Relaxed structures from a DFT study of these cases:
- the reaction O-H* + Ru(cymene)(chd) → O-Ru(chd)(cymene·H)* (Ru(cymene)(chd) = (1,3-cyclohexadiene)(p-cymene)ruthenium) on methylated amorphous SiO2 (a model of SiOCH), with 2.8 Si-CH3 and 1.4 OH per nm²
- the reaction Ru(cymene)(chd) → Ru(cymene)* + chd (Ru(cymene)(chd) = (1,3-cyclohexadiene)(p-cymene)ruthenium) on methylated amorphous SiO2 (a model of SiOCH), with 2.8 Si-CH3 and 1.4 OH per nm²
- (1,3-cyclohexadiene)(p-cymene)ruthenium adsorbed on methylated amorphous SiO2 (a model of SiOCH), with 2.8 Si-CH3 and 1.4 OH per nm²
- the reaction O-H* + Ru(cymene)(chd) → O-Ru(cymene)(chd·H)* (Ru(cymene)(chd) = (1,3-cyclohexadiene)(p-cymene)ruthenium) on methylated amorphous SiO2 (a model of SiOCH), with 2.8 Si-CH3 and 1.4 OH per nm²

They can include metastable forms and reference structures, such as a clean host or a free molecule. Learned potentials proposed many of the starting structures, and made any amorphous part.

A slab (C20H42O56RuSi29), relaxed in r2SCAN+rVV10 with the first 34 atoms held:
148
Lattice="12.0481 0 0 -0.1842 12.0409 0 0 0 35" pbc="T T F"
H 6.495 8.504 6
H 1.397 2.37 6.221
H 5.891 4.253 6.189
H 11.44 11.547 6.236
O 0.269 11.59 6.618
O 0.771 2.226 6.933
O 8.161 3.645 7.092
H 10.634 4.226 7.212
Si 6.606 3.958 7.436
Si 6.571 8.685 7.449
Si 0.771 0.764 7.654
O 7.192 10.182 7.744
H 2.94 4.14 7.884
Si 9.444 3.98 8.027
O 5.941 2.668 8.148
O 7.549 7.546 8.092
O 5.076 8.57 8.086
O 2.237 0.405 8.21
O 6.488 5.182 8.481
O 9.145 0.083 8.704
O 11.695 0.874 8.784
O 9.067 5.368 8.81
O 3.884 10.753 8.875
O 9.703 2.679 8.951
Si 7.654 6.183 8.968
Si 7.948 10.878 9
Si 3.326 0.06 9.346
Si 10.2 1.178 9.301
Si 4.285 9.267 9.312
O 8.806 9.659 9.647
O 2.968 8.441 9.835
O 6.863 11.426 10.101
O 5.329 9.28 10.562
O 2.308 11.819 10.685
Si 3.021 4.297 9.332
O 3.027 5.892 9.466
O 4.475 1.162 9.663
Si 5.372 2.511 9.673
O 4.387 3.74 9.994
O 1.804 3.607 10.158
O 7.298 6.466 10.513
Si 2.857 7.022 10.577
O 6.54 2.622 10.819
O 10.323 1.081 10.905
Si 9.206 9.47 11.206
O 1.411 6.789 11.277
O 10.697 10.001 11.437
O 11.727 3.245 11.548
O 4.136 7.034 11.587
Si 1.295 3.316 11.67
O 9.017 7.959 11.719
Si 7.098 11.459 11.716
Si 10.472 2.314 11.945
O 9.049 3.143 11.888
Si 7.667 7.089 11.95
Si 4.968 8.405 11.92
Si 7.583 2.404 12.048
Si 2.002 0.297 12.13
O 7.937 0.839 12.07
O 8.183 10.343 12.09
O 1.973 1.934 12.222
O 0.306 11.846 12.314
O 6.408 7.969 12.519
O 1.662 4.578 12.653
Si 1.142 6.131 12.739
Si 11.435 10.6 12.741
O 5.871 11.26 12.749
O 3.974 9.254 12.866
O 7.978 5.948 13.025
O 0.312 9.373 13.239
O 11.67 6.17 13.31
O 2.727 11.617 13.26
O 10.776 1.798 13.435
O 7.086 2.75 13.554
O 1.918 7.165 13.74
H 9.221 3.892 13.756
O 10.356 11.206 13.798
Si 3.354 10.287 13.956
Si 1.132 8.49 14.321
Si 5.97 11.243 14.417
Si 10.335 0.64 14.489
O 9.181 4.297 14.633
Si 8.486 5.777 14.566
H 7.048 9.103 14.716
H 8.275 10.36 14.734
O 6.243 0.722 14.94
O 8.803 1.003 14.854
Si 7.403 1.851 14.922
Si 11.27 6.527 14.889
O 9.678 6.842 14.919
O 2.27 9.49 14.876
O 4.53 10.719 14.948
H 4.218 3.495 15.022
H 2.505 3.868 15.118
C 7.267 10.115 15.059
H 1.636 1.584 15.2
O 0.026 7.898 15.342
H 6.221 5.447 15.431
H 11.624 4.197 15.547
C 3.381 3.622 15.718
C 7.085 6.045 15.724
H 6.79 7.096 15.694
O 11.292 0.556 15.769
C 11.818 5.17 15.997
C 2.253 1.381 16.069
H 0.838 5.258 16.204
H 7.235 10.123 16.151
H 11.537 1.236 16.414
H 3.61 4.468 16.369
H 1.208 11.456 16.372
C 3.169 2.364 16.5
C 7.285 2.764 16.508
H 6.406 3.408 16.538
C 2.116 0.127 16.736
H 8.17 3.359 16.716
H 7.347 5.803 16.754
H 11.291 5.211 16.953
H 3.754 9.424 17.195
H 7.17 2.013 17.293
H 11.264 2.893 17.334
H 1.226 9.444 17.402
C 3.875 2.111 17.703
C 2.698 11.89 17.885
H 4.53 2.873 18.11
Ru 1.749 1.757 18.204
C 11.726 2.473 18.228
C 3.804 9.692 18.252
H 10.35 0.829 18.388
C 3.749 0.868 18.372
C 1.297 9.84 18.417
H 4.752 10.205 18.424
H 0.756 4.394 18.601
H 0.441 10.496 18.587
C 2.612 10.579 18.632
H 3.796 8.775 18.845
C 0.567 3.372 18.91
C 10.801 1.581 19.041
H 1.227 8.993 19.102
H 4.286 0.702 19.3
H 9.97 2.178 19.441
H 2.698 10.824 19.697
C 1.267 2.778 19.998
H 11.383 11.863 20.064
C 11.583 0.909 20.175
C 0.972 1.387 20.179
H 2.032 3.315 20.547
H 1.629 0.846 20.858
H 11.12 1.121 21.148

A slab (C20H42O56RuSi29), relaxed in r2SCAN+rVV10 with the first 34 atoms held:
148
Lattice="12.0481 0 0 -0.1842 12.0409 0 0 0 35" pbc="T T F"
H 6.495 8.504 6
H 1.397 2.37 6.221
H 5.891 4.253 6.189
H 11.44 11.547 6.236
O 0.269 11.59 6.618
O 0.771 2.226 6.933
O 8.161 3.645 7.092
H 10.634 4.226 7.212
Si 6.606 3.958 7.436
Si 6.571 8.685 7.449
Si 0.771 0.764 7.654
O 7.192 10.182 7.744
H 2.94 4.14 7.884
Si 9.444 3.98 8.027
O 5.941 2.668 8.148
O 7.549 7.546 8.092
O 5.076 8.57 8.086
O 2.237 0.405 8.21
O 6.488 5.182 8.481
O 9.145 0.083 8.704
O 11.695 0.874 8.784
O 9.067 5.368 8.81
O 3.884 10.753 8.875
O 9.703 2.679 8.951
Si 7.654 6.183 8.968
Si 7.948 10.878 9
Si 3.326 0.06 9.346
Si 10.2 1.178 9.301
Si 4.285 9.267 9.312
O 8.806 9.659 9.647
O 2.968 8.441 9.835
O 6.863 11.426 10.101
O 5.329 9.28 10.562
O 2.308 11.819 10.685
Si 3.016 4.295 9.332
O 3.005 5.889 9.477
O 4.474 1.164 9.664
Si 5.37 2.514 9.674
O 4.385 3.744 9.992
O 1.802 3.588 10.147
O 7.292 6.468 10.511
Si 2.848 7.025 10.584
O 6.536 2.63 10.821
O 10.326 1.081 10.904
Si 9.206 9.47 11.209
O 1.407 6.803 11.297
O 11.725 3.248 11.544
O 10.697 9.993 11.455
O 4.134 7.034 11.587
Si 1.294 3.31 11.661
O 9.009 7.958 11.718
Si 7.1 11.465 11.715
Si 10.471 2.317 11.939
O 9.051 3.15 11.88
Si 7.657 7.094 11.948
Si 4.964 8.407 11.919
Si 7.587 2.41 12.044
Si 2.005 0.291 12.132
O 7.942 0.845 12.056
O 8.188 10.351 12.092
O 1.965 1.927 12.219
O 0.313 11.828 12.322
O 6.403 7.979 12.519
O 1.669 4.574 12.634
Si 1.152 6.123 12.754
Si 11.448 10.582 12.756
O 5.876 11.271 12.752
O 3.969 9.255 12.862
O 7.948 5.955 13.03
O 0.319 9.35 13.252
O 2.737 11.616 13.259
O 10.779 1.795 13.429
O 11.693 6.142 13.351
O 7.104 2.748 13.555
H 9.209 3.934 13.751
O 1.938 7.152 13.756
O 10.388 11.195 13.834
H 3.837 3.173 13.888
Si 3.359 10.285 13.958
H 4.076 4.92 14.055
Si 1.148 8.477 14.338
Si 5.975 11.251 14.419
Si 10.335 0.64 14.482
C 4.078 3.969 14.594
O 9.18 4.339 14.628
Si 8.484 5.819 14.564
H 7.04 9.11 14.726
H 8.28 10.355 14.716
O 8.793 0.968 14.819
O 6.238 0.731 14.95
Si 7.413 1.844 14.919
Si 11.256 6.534 14.911
O 9.675 6.901 14.866
O 2.28 9.487 14.884
O 4.54 10.711 14.947
H 5.089 3.783 14.958
C 7.275 10.123 15.056
H 1.494 1.876 15.185
H 2.087 4.136 15.344
O 0.048 7.883 15.364
H 6.236 5.553 15.507
H 11.582 4.21 15.615
O 11.265 0.622 15.795
C 3.088 3.995 15.764
C 7.135 6.107 15.774
H 6.884 7.169 15.788
C 2.21 1.625 15.962
C 11.664 5.187 16.091
H 7.258 10.141 16.149
H 1.37 11.61 16.1
H 3.253 6.107 16.19
H 11.521 1.391 16.314
C 3.089 2.645 16.436
C 2.256 0.307 16.467
C 7.382 2.757 16.511
H 0.622 5.304 16.494
H 6.578 3.488 16.564
H 8.327 3.26 16.703
C 3.379 5.154 16.71
H 7.435 5.827 16.785
H 10.971 5.202 16.935
H 4.407 5.122 17.08
H 7.207 2.016 17.295
C 3.975 2.307 17.475
H 3.734 10.013 17.466
C 2.974 12.006 17.505
H 2.714 5.13 17.577
H 11.422 2.94 17.651
H 4.612 3.064 17.913
C 3.999 0.989 18.011
H 2.055 10.13 17.99
C 3.031 10.614 18.049
Ru 1.937 1.722 18.161
C 0.045 2.753 18.491
H 11.41 0.634 18.684
H 4.649 0.77 18.851
H 0.381 4.842 18.852
C 0.02 1.424 19.03
H 3.359 10.612 19.09
C 0.182 3.938 19.431
C 1.034 1.183 20.002
H 11.278 4.111 19.951
C 1.893 2.305 20.24
H 2.109 4.427 20.307
H 1.197 0.196 20.419
C 1.312 3.689 20.435
H 2.79 2.102 20.821
H 0.951 3.804 21.466

A slab (C20H42O56RuSi29), relaxed in r2SCAN+rVV10 with the first 34 atoms held:
148
Lattice="12.0481 0 0 -0.1842 12.0409 0 0 0 35" pbc="T T F"
H 6.495 8.504 6
H 1.397 2.37 6.221
H 5.891 4.253 6.189
H 11.44 11.547 6.236
O 0.269 11.59 6.618
O 0.771 2.226 6.933
O 8.161 3.645 7.092
H 10.634 4.226 7.212
Si 6.606 3.958 7.436
Si 6.571 8.685 7.449
Si 0.771 0.764 7.654
O 7.192 10.182 7.744
H 2.94 4.14 7.884
Si 9.444 3.98 8.027
O 5.941 2.668 8.148
O 7.549 7.546 8.092
O 5.076 8.57 8.086
O 2.237 0.405 8.21
O 6.488 5.182 8.481
O 9.145 0.083 8.704
O 11.695 0.874 8.784
O 9.067 5.368 8.81
O 3.884 10.753 8.875
O 9.703 2.679 8.951
Si 7.654 6.183 8.968
Si 7.948 10.878 9
Si 3.326 0.06 9.346
Si 10.2 1.178 9.301
Si 4.285 9.267 9.312
O 8.806 9.659 9.647
O 2.968 8.441 9.835
O 6.863 11.426 10.101
O 5.329 9.28 10.562
O 2.308 11.819 10.685
Si 3.019 4.296 9.328
O 3.022 5.891 9.459
O 4.473 1.163 9.662
Si 5.367 2.513 9.667
O 4.385 3.744 9.992
O 1.805 3.591 10.141
O 7.31 6.459 10.519
Si 2.851 7.019 10.571
O 6.544 2.626 10.794
O 10.329 1.094 10.905
Si 9.198 9.485 11.215
O 1.401 6.778 11.264
O 11.731 3.269 11.534
O 10.672 10.036 11.498
O 4.133 7.03 11.579
Si 1.304 3.311 11.659
O 9.019 7.97 11.719
Si 7.09 11.471 11.715
Si 10.471 2.344 11.926
O 9.04 3.16 11.873
Si 4.967 8.398 11.915
Si 7.578 2.414 12.026
Si 7.676 7.092 11.953
Si 2.003 0.288 12.135
O 7.937 0.85 12.055
O 8.167 10.349 12.099
O 1.963 1.922 12.209
O 0.315 11.822 12.347
O 6.407 7.961 12.516
O 1.709 4.569 12.628
Si 1.167 6.111 12.731
O 5.861 11.277 12.746
Si 11.413 10.617 12.811
O 3.979 9.247 12.866
O 8.01 5.976 13.047
O 11.713 6.093 13.348
O 0.224 9.358 13.348
O 2.737 11.611 13.262
O 10.772 1.84 13.418
O 7.041 2.767 13.514
O 1.94 7.18 13.698
H 9.192 3.89 13.76
O 10.379 11.271 13.896
Si 3.355 10.275 13.956
Si 1.136 8.46 14.346
Si 5.959 11.258 14.412
Si 10.305 0.741 14.507
O 9.127 4.273 14.646
Si 8.505 5.785 14.588
H 7.086 9.139 14.669
O 8.747 1.051 14.811
H 8.281 10.427 14.766
O 6.206 0.739 14.933
Si 7.343 1.895 14.896
Si 11.33 6.422 14.934
O 2.265 9.487 14.875
O 4.53 10.709 14.95
O 9.745 6.788 14.964
C 7.271 10.144 15.053
H 6.211 5.629 15.445
O 0.109 7.777 15.391
H 11.425 4.092 15.737
O 11.219 0.974 15.812
C 7.128 6.131 15.753
H 6.933 7.206 15.763
C 11.84 5.051 16.046
H 0.882 4.974 16.059
H 7.208 10.114 16.145
H 11.689 10.465 16.159
H 6.294 3.517 16.385
C 7.146 2.84 16.455
H 11.03 0.451 16.614
H 8.031 3.409 16.725
H 1.336 11.951 16.675
H 7.367 5.828 16.773
H 9.971 8.799 16.814
H 8.386 0.152 17.071
H 11.516 5.254 17.07
C 11.565 10.213 17.206
H 6.935 2.124 17.251
H 2.903 10.169 17.464
C 10.6 9.247 17.574
H 3.623 11.774 17.589
C 1.46 11.778 17.749
H 10.101 1.826 18.013
C 2.83 11.13 17.974
C 8.684 0.142 18.112
H 2.355 1.746 18.1
C 0.365 10.822 18.168
H 0.6 1.574 18.256
C 1.557 1.09 18.453
C 9.647 1.059 18.632
H 8.567 7.865 18.605
H 7.504 10.361 18.652
Ru 10.211 11.101 18.76
C 10.423 8.888 18.933
H 3.008 10.968 19.041
C 8.083 11.191 19.056
H 9.829 6.874 19.343
C 9.39 7.876 19.321
H 1.671 0.984 19.534
C 0.146 10.489 19.526
C 11.229 9.52 19.914
C 10.015 0.8 19.991
H 8.984 8.086 20.311
H 0.72 10.991 20.296
H 10.882 1.344 20.361
C 7.719 11.588 20.472
H 6.717 12.037 20.487
C 8.95 0.518 21.032
H 11.088 9.283 20.961
H 7.658 10.689 21.09
H 8.481 1.459 21.351
H 9.426 0.098 21.921

A slab (C20H42O56RuSi29), relaxed in r2SCAN+rVV10 with the first 34 atoms held:
148
Lattice="12.0481 0 0 -0.1842 12.0409 0 0 0 35" pbc="T T F"
H 6.495 8.504 6
H 1.397 2.37 6.221
H 5.891 4.253 6.189
H 11.44 11.547 6.236
O 0.269 11.59 6.618
O 0.771 2.226 6.933
O 8.161 3.645 7.092
H 10.634 4.226 7.212
Si 6.606 3.958 7.436
Si 6.571 8.685 7.449
Si 0.771 0.764 7.654
O 7.192 10.182 7.744
H 2.94 4.14 7.884
Si 9.444 3.98 8.027
O 5.941 2.668 8.148
O 7.549 7.546 8.092
O 5.076 8.57 8.086
O 2.237 0.405 8.21
O 6.488 5.182 8.481
O 9.145 0.083 8.704
O 11.695 0.874 8.784
O 9.067 5.368 8.81
O 3.884 10.753 8.875
O 9.703 2.679 8.951
Si 7.654 6.183 8.968
Si 7.948 10.878 9
Si 3.326 0.06 9.346
Si 10.2 1.178 9.301
Si 4.285 9.267 9.312
O 8.806 9.659 9.647
O 2.968 8.441 9.835
O 6.863 11.426 10.101
O 5.329 9.28 10.562
O 2.308 11.819 10.685
Si 3.008 4.295 9.33
O 2.994 5.889 9.473
O 4.474 1.165 9.666
Si 5.367 2.519 9.672
O 4.376 3.745 9.991
O 1.794 3.585 10.144
O 7.295 6.473 10.51
Si 2.845 7.024 10.582
O 6.538 2.654 10.809
O 10.326 1.08 10.905
Si 9.197 9.484 11.217
O 1.405 6.803 11.297
O 10.674 10.03 11.497
O 11.727 3.237 11.557
O 4.135 7.027 11.58
Si 1.295 3.305 11.661
O 9.008 7.969 11.722
Si 7.089 11.472 11.715
O 9.055 3.146 11.897
Si 7.659 7.097 11.947
Si 4.964 8.4 11.914
O 7.928 0.857 12.024
Si 10.472 2.306 11.953
Si 7.58 2.42 12.035
Si 2.011 0.292 12.132
O 8.176 10.36 12.101
O 1.978 1.928 12.219
O 0.319 11.837 12.328
O 6.403 7.978 12.519
O 1.672 4.571 12.631
Si 1.149 6.117 12.752
Si 11.455 10.599 12.789
O 5.866 11.283 12.754
O 3.967 9.247 12.854
O 7.951 5.954 13.024
O 0.324 9.349 13.247
O 2.74 11.609 13.256
O 10.784 1.782 13.442
O 11.69 6.134 13.351
O 7.07 2.752 13.538
H 9.211 3.932 13.735
H 3.848 3.083 13.849
O 1.936 7.142 13.756
O 10.474 11.219 13.938
Si 3.358 10.274 13.952
H 4.077 4.826 14.064
Si 1.145 8.466 14.332
Si 5.959 11.261 14.422
Si 10.294 0.672 14.527
C 4.069 3.863 14.58
O 9.173 4.328 14.617
Si 8.48 5.808 14.559
O 8.713 0.911 14.707
H 7.018 9.123 14.743
H 8.267 10.361 14.728
O 6.179 0.745 14.949
Si 7.378 1.836 14.892
Si 11.252 6.525 14.912
O 9.67 6.89 14.868
O 2.279 9.474 14.876
O 4.533 10.693 14.948
H 5.07 3.673 14.966
H 1.389 1.819 15.091
C 7.26 10.136 15.067
H 2.063 4.038 15.298
O 0.042 7.881 15.357
H 6.228 5.528 15.489
C 3.054 3.861 15.728
H 11.529 4.202 15.66
C 7.122 6.088 15.761
H 6.863 7.149 15.773
C 2.089 1.518 15.867
O 10.908 0.912 15.988
H 1.191 11.507 15.954
C 11.666 5.189 16.099
H 3.247 5.952 16.238
H 7.241 10.16 16.16
H 11.829 0.959 16.275
C 2.082 0.187 16.351
C 3.014 2.49 16.354
C 7.417 2.727 16.496
H 0.644 5.284 16.456
H 6.648 3.492 16.576
H 8.389 3.183 16.672
C 3.354 4.978 16.722
H 7.418 5.81 16.774
H 11.013 5.252 16.973
H 4.379 4.916 17.096
H 7.231 1.982 17.273
H 3.487 9.81 17.333
C 3.9 2.088 17.369
C 2.79 11.827 17.377
H 2.682 4.931 17.582
H 11.43 2.98 17.65
H 4.583 2.805 17.807
H 1.806 9.977 17.837
C 3.87 0.762 17.882
C 2.795 10.429 17.91
Ru 1.844 1.585 18.078
C 0.041 2.751 18.482
H 4.521 0.498 18.708
H 11.245 0.698 18.661
H 0.562 4.797 18.856
C 11.977 1.422 19.004
H 3.11 10.414 18.954
C 0.305 3.904 19.43
C 0.949 1.08 19.936
H 11.433 4.15 19.978
C 1.899 2.127 20.167
H 1.046 0.076 20.334
H 2.287 4.223 20.265
C 1.437 3.549 20.401
H 2.797 1.843 20.714
H 1.114 3.671 21.444

A slab (C20H42O56RuSi29), relaxed in r2SCAN+rVV10 with the first 34 atoms held:
148
Lattice="12.0481 0 0 -0.1842 12.0409 0 0 0 35" pbc="T T F"
H 6.495 8.504 6
H 1.397 2.37 6.221
H 5.891 4.253 6.189
H 11.44 11.547 6.236
O 0.269 11.59 6.618
O 0.771 2.226 6.933
O 8.161 3.645 7.092
H 10.634 4.226 7.212
Si 6.606 3.958 7.436
Si 6.571 8.685 7.449
Si 0.771 0.764 7.654
O 7.192 10.182 7.744
H 2.94 4.14 7.884
Si 9.444 3.98 8.027
O 5.941 2.668 8.148
O 7.549 7.546 8.092
O 5.076 8.57 8.086
O 2.237 0.405 8.21
O 6.488 5.182 8.481
O 9.145 0.083 8.704
O 11.695 0.874 8.784
O 9.067 5.368 8.81
O 3.884 10.753 8.875
O 9.703 2.679 8.951
Si 7.654 6.183 8.968
Si 7.948 10.878 9
Si 3.326 0.06 9.346
Si 10.2 1.178 9.301
Si 4.285 9.267 9.312
O 8.806 9.659 9.647
O 2.968 8.441 9.835
O 6.863 11.426 10.101
O 5.329 9.28 10.562
O 2.308 11.819 10.685
Si 3.017 4.298 9.328
O 3.016 5.893 9.463
O 4.471 1.164 9.66
Si 5.364 2.514 9.669
O 4.385 3.747 9.989
O 1.804 3.592 10.14
O 7.309 6.459 10.519
Si 2.848 7.022 10.575
O 6.526 2.62 10.813
O 10.323 1.093 10.901
Si 9.196 9.484 11.217
O 1.4 6.787 11.272
O 11.722 3.277 11.514
O 10.666 10.038 11.512
O 4.131 7.031 11.582
Si 1.293 3.314 11.654
O 9.018 7.968 11.719
Si 7.09 11.474 11.715
O 9.024 3.175 11.835
Si 10.453 2.36 11.9
Si 4.969 8.398 11.916
Si 7.576 2.415 12.033
Si 7.676 7.088 11.954
Si 1.997 0.291 12.132
O 7.939 0.85 12.064
O 8.162 10.347 12.1
O 1.953 1.926 12.207
O 0.309 11.827 12.341
O 6.407 7.959 12.517
O 1.691 4.572 12.628
Si 1.156 6.117 12.736
O 5.858 11.283 12.744
Si 11.414 10.622 12.819
O 3.984 9.251 12.866
O 8.008 5.968 13.045
O 11.699 6.108 13.347
O 2.727 11.612 13.263
O 10.728 1.863 13.392
O 0.227 9.365 13.356
O 7.081 2.761 13.538
O 1.928 7.177 13.713
H 9.215 3.881 13.773
O 10.395 11.284 13.915
Si 3.352 10.276 13.954
Si 1.132 8.463 14.359
Si 5.958 11.263 14.409
Si 10.332 0.766 14.506
Si 8.502 5.776 14.588
O 9.143 4.273 14.653
H 7.075 9.134 14.71
H 8.273 10.424 14.742
O 6.221 0.741 14.935
O 8.778 1.03 14.871
Si 7.375 1.88 14.919
Si 11.316 6.432 14.935
O 2.272 9.482 14.877
O 4.524 10.725 14.947
O 9.731 6.791 14.966
C 7.269 10.15 15.057
O 0.092 7.789 15.401
H 6.223 5.533 15.456
O 11.32 1.082 15.728
H 11.468 4.089 15.688
C 7.113 6.092 15.747
H 6.862 7.155 15.727
C 11.842 5.053 16.033
H 0.886 5.013 16.07
H 7.223 10.158 16.15
H 11.31 10.204 16.193
H 1.198 11.751 16.404
C 7.193 2.797 16.498
H 6.31 3.436 16.485
H 11.307 0.596 16.575
H 3.102 1.087 16.678
H 8.065 3.395 16.748
H 7.37 5.832 16.774
H 11.487 5.212 17.055
C 11.83 10.294 17.14
H 7.044 2.051 17.283
H 9.559 8.917 17.272
C 0.886 11.172 17.263
H 4.114 11.06 17.527
H 9.269 0.842 17.661
C 2.893 1.409 17.702
H 1.928 1.92 17.71
H 3.669 2.125 17.977
H 10.521 7.612 17.959
H 11.276 2.392 18.062
C 10.184 8.64 18.122
C 11.359 9.558 18.251
C 1.546 11.339 18.502
C 4.03 11.478 18.533
C 9.824 0.827 18.593
H 5.075 0.088 18.704
C 2.908 0.229 18.669
C 10.936 1.694 18.819
Ru 11.411 11.7 18.838
H 9.574 8.652 19.027
H 4.075 10.656 19.25
H 8.71 11.126 19.429
C 0.012 9.677 19.489
C 1.104 10.553 19.609
C 9.419 11.924 19.645
H 2.85 0.623 19.691
C 11.616 1.452 20.054
H 0.526 1.953 20.176
H 11.707 9.132 20.356
H 1.584 10.683 20.572
C 9.632 0.334 21.092
H 8.69 0.839 21.344
C 10.831 1.258 21.336
H 10.503 2.232 21.723
H 9.503 11.495 21.738
H 11.493 0.836 22.097

A slab (C20H42O56RuSi29), relaxed in r2SCAN+rVV10 with the first 34 atoms held:
148
Lattice="12.0481 0 0 -0.1842 12.0409 0 0 0 35" pbc="T T F"
H 6.495 8.504 6
H 1.397 2.37 6.221
H 5.891 4.253 6.189
H 11.44 11.547 6.236
O 0.269 11.59 6.618
O 0.771 2.226 6.933
O 8.161 3.645 7.092
H 10.634 4.226 7.212
Si 6.606 3.958 7.436
Si 6.571 8.685 7.449
Si 0.771 0.764 7.654
O 7.192 10.182 7.744
H 2.94 4.14 7.884
Si 9.444 3.98 8.027
O 5.941 2.668 8.148
O 7.549 7.546 8.092
O 5.076 8.57 8.086
O 2.237 0.405 8.21
O 6.488 5.182 8.481
O 9.145 0.083 8.704
O 11.695 0.874 8.784
O 9.067 5.368 8.81
O 3.884 10.753 8.875
O 9.703 2.679 8.951
Si 7.654 6.183 8.968
Si 7.948 10.878 9
Si 3.326 0.06 9.346
Si 10.2 1.178 9.301
Si 4.285 9.267 9.312
O 8.806 9.659 9.647
O 2.968 8.441 9.835
O 6.863 11.426 10.101
O 5.329 9.28 10.562
O 2.308 11.819 10.685
Si 3.011 4.297 9.331
O 2.997 5.892 9.468
O 4.471 1.166 9.664
Si 5.365 2.518 9.669
O 4.382 3.75 9.988
O 1.805 3.589 10.155
O 7.308 6.467 10.515
Si 2.847 7.023 10.581
O 6.537 2.641 10.803
O 10.323 1.084 10.903
Si 9.2 9.49 11.217
O 1.409 6.791 11.3
O 11.732 3.25 11.545
O 10.672 10.045 11.501
O 4.14 7.025 11.574
Si 1.302 3.308 11.671
O 9.022 7.974 11.719
Si 7.088 11.473 11.716
Si 10.468 2.326 11.931
O 9.044 3.156 11.872
Si 7.681 7.092 11.95
Si 4.976 8.392 11.913
Si 7.576 2.423 12.032
Si 2.008 0.29 12.132
O 7.923 0.857 12.051
O 8.172 10.358 12.101
O 1.977 1.925 12.226
O 0.319 11.835 12.341
O 6.414 7.963 12.517
O 1.688 4.568 12.649
O 5.86 11.274 12.749
Si 1.157 6.115 12.762
Si 11.436 10.613 12.805
O 3.984 9.232 12.868
O 8.008 5.96 13.026
O 2.745 11.599 13.249
O 0.28 9.356 13.29
O 10.763 1.809 13.417
O 11.701 6.117 13.374
O 7.057 2.777 13.528
H 9.236 3.897 13.729
O 1.933 7.162 13.75
O 10.44 11.252 13.933
Si 3.362 10.264 13.95
Si 1.133 8.47 14.348
Si 5.956 11.267 14.416
Si 10.299 0.716 14.522
O 9.191 4.285 14.613
Si 8.504 5.769 14.568
H 8.269 10.402 14.744
O 8.733 0.996 14.778
H 7.042 9.141 14.765
O 6.184 0.758 14.921
Si 7.361 1.877 14.896
O 2.272 9.485 14.877
O 4.525 10.716 14.95
Si 11.291 6.481 14.95
O 9.702 6.818 14.951
C 7.264 10.163 15.079
H 2.469 3.727 15.239
H 2.927 0.689 15.391
H 6.243 5.406 15.426
O 0.058 7.856 15.387
H 4.002 2.92 15.549
C 7.092 6.029 15.713
H 6.775 7.073 15.66
H 11.495 4.159 15.765
O 11.029 0.977 15.926
C 3.108 3.323 16.03
H 11.947 0.731 16.094
C 11.806 5.146 16.105
H 0.844 5.159 16.217
H 7.235 10.199 16.172
C 2.376 0.919 16.294
C 7.276 2.771 16.492
H 6.337 3.314 16.606
H 8.111 3.447 16.642
H 3.402 4.146 16.684
H 7.35 5.814 16.75
H 1.653 10.9 16.681
C 2.399 2.247 16.796
C 1.565 11.922 17.029
H 11.377 5.314 17.096
H 11.044 10.423 17.247
H 7.308 2.007 17.273
H 5.753 0.276 17.474
C 1.702 2.511 18.006
H 4.161 10.362 18.154
C 1.054 0.136 18.258
C 10.908 10.685 18.299
H 10.224 11.536 18.343
C 5.19 0.274 18.401
Ru 3.142 0.859 18.387
H 1.721 3.511 18.424
C 1.037 1.474 18.714
H 10.437 9.836 18.8
C 4.218 11.204 18.842
H 5.478 2.397 18.905
H 0.86 10.165 18.855
C 0.194 11.029 18.971
C 5.023 1.453 19.183
H 0.571 1.71 19.662
C 4.105 1.293 20.273
C 4.141 10.842 20.31
H 3.271 10.198 20.468
C 0.004 11.278 20.462
H 11.49 0.015 20.643
H 5.018 10.247 20.601
H 3.805 2.206 20.785
H 0.941 11.584 20.931
H 11.698 10.371 20.952
C 4.215 0.07 21.164
H 3.343 0.02 21.82
H 5.086 0.172 21.825
